Relaxed structures from a DFT study of F on O's site next to interstitial H in SiO2 (P3221)

They can include metastable forms, forms that only their symmetry keeps from distorting, and reference structures, such as a clean host or a free molecule. Many lattices were held, and may come from another functional. Learned potentials proposed many of the starting structures, and made any amorphous part.

A supercell with the defect (1 F, 1 H, 95 O and 48 Si atoms, charge -1, net moment 1 μB), relaxed in HSE06:
145
Lattice="-12.2981 4.2602 0 -2.4596 -12.7805 0 7.3788 4.2602 10.8321" pbc="T T T"
H -2.969 -11.275 0.023
Si -6.083 -10.462 0.042
Si -8.633 -6.261 0.001
Si -3.631 -6.285 0.006
Si -13.707 -6.567 0.146
O -9.538 -1.81 0.618
O -4.643 -1.735 0.638
O -7.072 2.526 0.616
O -4.718 -10.031 0.748
O -7.185 -6.071 0.683
O -2.203 -6.019 0.698
O -12.037 2.326 0.692
O -12.286 -6.013 0.856
F -13.608 -7.996 1.019
O -4.687 -6.773 1.125
O -9.714 -6.699 1.097
O -2.214 -2.612 1.088
O -12.014 -2.493 1.124
O -9.519 1.815 1.129
O -7.086 -2.514 1.162
O -4.647 1.755 1.161
Si -3.496 -10.648 1.65
Si -11.138 -6.508 1.845
Si -6.124 -6.535 1.804
Si -1.15 -6.515 1.813
Si -8.548 -2.286 1.797
Si -3.616 -2.245 1.774
Si -10.957 1.976 1.829
Si -6.1 2.012 1.794
O -1.578 0.701 2.27
O -6.64 0.634 2.431
O -6.614 -7.9 2.499
O -1.634 -7.875 2.503
O -9.065 -3.656 2.459
O -4.174 -3.582 2.467
O -11.37 0.558 2.488
O -11.409 -7.921 2.588
O -6.022 -5.388 2.937
O -8.489 -1.151 2.942
O -3.431 -1.081 2.869
O -3.519 -9.664 2.985
O -10.956 -5.392 3.012
O -1.039 -5.375 2.951
O 1.43 -1.216 3.037
O -6.038 3.122 2.967
Si -2.476 0.082 3.458
Si -7.561 -8.535 3.638
Si -2.588 -8.532 3.621
Si -10.003 -4.266 3.626
Si -5.094 -4.256 3.602
Si -0.086 -4.26 3.608
Si -7.559 -0.009 3.59
Si -9.951 4.215 3.665
O -1.011 -3.075 4.186
O -3.442 1.173 4.156
O -8.489 -7.395 4.295
O -3.539 -7.393 4.258
O -10.918 -3.108 4.274
O -6.045 -3.146 4.271
O -8.504 1.107 4.257
O 1.395 1.098 4.296
O -1.546 -0.551 4.626
O -4.134 -4.887 4.735
O -6.612 -0.633 4.737
O -1.651 -9.149 4.786
O -9.052 -4.877 4.781
O 0.769 -4.884 4.827
O -4.193 3.599 4.802
O -9.046 3.593 4.862
Si -1.108 -1.934 5.323
Si -8.537 -6.254 5.435
Si -3.609 -6.258 5.394
Si 1.302 -6.268 5.449
Si -6.097 -2.002 5.408
Si -3.611 2.211 5.376
Si 1.314 2.246 5.425
Si -8.553 2.183 5.461
O -2.147 -6.021 6.026
O -4.637 -1.742 6.024
O 0.314 -1.719 6.046
O -7.07 -6.015 6.052
O -9.545 -1.772 6.092
O -7.097 2.326 6.128
O -2.183 2.507 6.062
O 2.76 2.499 6.088
O -2.162 -2.417 6.443
O -4.615 1.613 6.497
O 0.296 -6.773 6.608
O -4.605 -6.743 6.563
O 2.721 -2.586 6.598
O -7.089 -2.49 6.576
O 0.293 1.772 6.583
O -7.07 6.057 6.618
Si -3.598 -2.252 7.149
Si -6.055 -6.49 7.215
Si -1.176 -6.523 7.211
Si 1.275 -2.262 7.222
Si -6.027 1.863 7.247
Si -1.168 2.01 7.21
Si -8.529 -2.251 7.253
Si 3.767 2.033 7.256
O -4.059 -3.671 7.754
O -1.676 0.624 7.842
O -1.695 -7.905 7.855
O -9.027 -3.642 7.895
O 0.691 -3.611 7.871
O 3.267 0.648 7.906
O -4.096 4.901 7.855
O -6.474 0.525 8.018
O -3.511 -1.163 8.334
O -5.903 3.062 8.321
O -5.974 -5.36 8.356
O -1.15 -5.398 8.364
O 3.824 -5.376 8.382
O 1.387 -1.132 8.368
O -1.112 3.127 8.374
O 3.817 3.173 8.398
Si -0.235 -4.251 9.026
Si -5.018 -4.196 8.96
Si -2.614 -0.008 8.993
Si 2.316 -0.002 9.035
Si -5.025 4.228 8.985
Si -0.171 4.262 9.018
Si 2.347 -8.518 9.066
Si -7.488 -0.083 9.146
O -5.875 -2.978 9.514
O -3.563 1.124 9.634
O -6.008 5.325 9.628
O -1.179 -3.123 9.673
O 3.878 -3.122 9.673
O 1.366 1.127 9.68
O -1.092 5.409 9.663
O 1.476 -7.358 9.759
O -4.078 -4.848 10.105
O 0.693 -4.882 10.175
O -1.667 -0.598 10.157
O 3.236 -0.636 10.195
O 5.729 3.547 10.172
O -4.089 3.63 10.154
O 0.757 3.628 10.175
O -6.742 -0.766 10.374
Si -3.617 2.236 10.802
Si 6.218 2.158 10.814
Si 1.286 2.256 10.829
Si -1.148 6.564 10.792
